Relaxed surfaces of Hf3In2Tc (P4/mmm)

Miller indices refer to the conventional cell with roughly a = 3.4 Å, c = 10.5 Å. A slab's termination, or an adsorbate's site, needn't be the most stable one. Unless it was free, the lattice is the bulk crystal's, which may come from another functional.

A (001) slab (3 Hf, 2 In and 1 Tc atoms), relaxed in r2SCAN with the first 2 atoms held:
6
Lattice="3.2407 0 0 0 3.2407 0 0 0 24.4178" pbc="T T F"
In 1.62 1.62 11.64
Hf 0 0 13.807
In 1.62 1.62 7.552
Hf 0 0 9.539
Tc 1.62 1.62 15.416
Hf 0 0 16.869

A (107) slab (21 Hf, 14 In and 7 Tc atoms), relaxed in r2SCAN with the first 21 atoms held:
42
Lattice="3.2407 0 0 0 25.4721 0 0 0 28.5461" pbc="T T F"
Hf 0 0.456 11.744
Hf 0 18.741 11.922
In 1.62 13.426 12.202
Hf 0 8.155 12.57
Tc 1.62 20.891 12.57
In 1.62 2.885 12.938
Hf 0 23.042 13.218
Hf 0 15.855 13.396
In 1.62 10.54 13.676
Hf 0 5.269 14.044
Tc 1.62 18.005 14.044
In 1.62 -0.001 14.412
Hf 0 20.156 14.692
Hf 0 12.969 14.87
In 1.62 7.654 15.15
Hf 0 2.383 15.518
Tc 1.62 15.119 15.518
In 1.62 22.585 15.886
Hf 0 17.27 16.166
Hf 0 10.083 16.344
In 1.62 4.768 16.624
Hf 0 2.332 7.653
Tc 1.62 4.271 8.557
Hf 0 6.362 8.668
Hf 0 24.659 9
Tc 1.62 1.265 9.638
In 1.62 8.812 9.813
Hf 0 3.474 10.465
Hf 0 21.671 10.503
Tc 1.62 23.784 11.023
Hf 0 11.016 11.208
In 1.62 5.923 11.338
Tc 1.62 12.131 16.754
Hf 0 24.971 17.026
In 1.62 19.696 17.229
Hf 0 14.128 17.669
In 1.62 1.836 18.027
Hf 0 22.08 18.405
In 1.62 16.463 18.93
In 1.62 24.329 19.533
Hf 0 18.918 19.597
In 1.62 21.074 20.786

A (106) slab (21 Hf, 14 In and 7 Tc atoms), relaxed in r2SCAN with the first 20 atoms held:
42
Lattice="3.2407 0 0 0 22.634 0 0 0 28.8962" pbc="T T F"
Hf 0 0.977 11.831
Hf 0 8.714 12.154
Hf 0 16.451 12.476
In 1.62 3.479 12.864
Tc 1.62 18.639 12.983
In 1.62 11.165 13.102
Hf 0 20.827 13.49
Hf 0 5.93 13.812
Hf 0 13.667 14.135
In 1.62 0.695 14.522
Tc 1.62 15.855 14.642
In 1.62 8.381 14.761
Hf 0 18.043 15.149
Hf 0 3.146 15.471
Hf 0 10.883 15.794
In 1.62 20.545 16.181
Tc 1.62 13.071 16.301
In 1.62 5.597 16.42
Hf 0 15.259 16.807
Hf 0 0.362 17.13
Hf 0 2.563 7.618
Tc 1.62 4.553 8.389
Hf 0 6.641 8.359
Hf 0 22.152 9.178
In 1.62 9.144 9.354
Tc 1.62 1.632 9.67
Hf 0 3.891 10.348
Hf 0 11.412 10.619
Hf 0 19.273 10.875
In 1.62 6.394 11.063
In 1.62 13.949 11.148
Tc 1.62 21.418 11.255
Hf 0 8.065 17.516
Tc 1.62 10.15 17.712
In 1.62 17.754 17.713
In 1.62 2.758 17.991
Hf 0 12.177 18.521
Hf 0 20.206 18.717
In 1.62 14.602 19.582
In 1.62 22.542 19.674
Hf 0 17.082 20.113
In 1.62 19.318 21.141
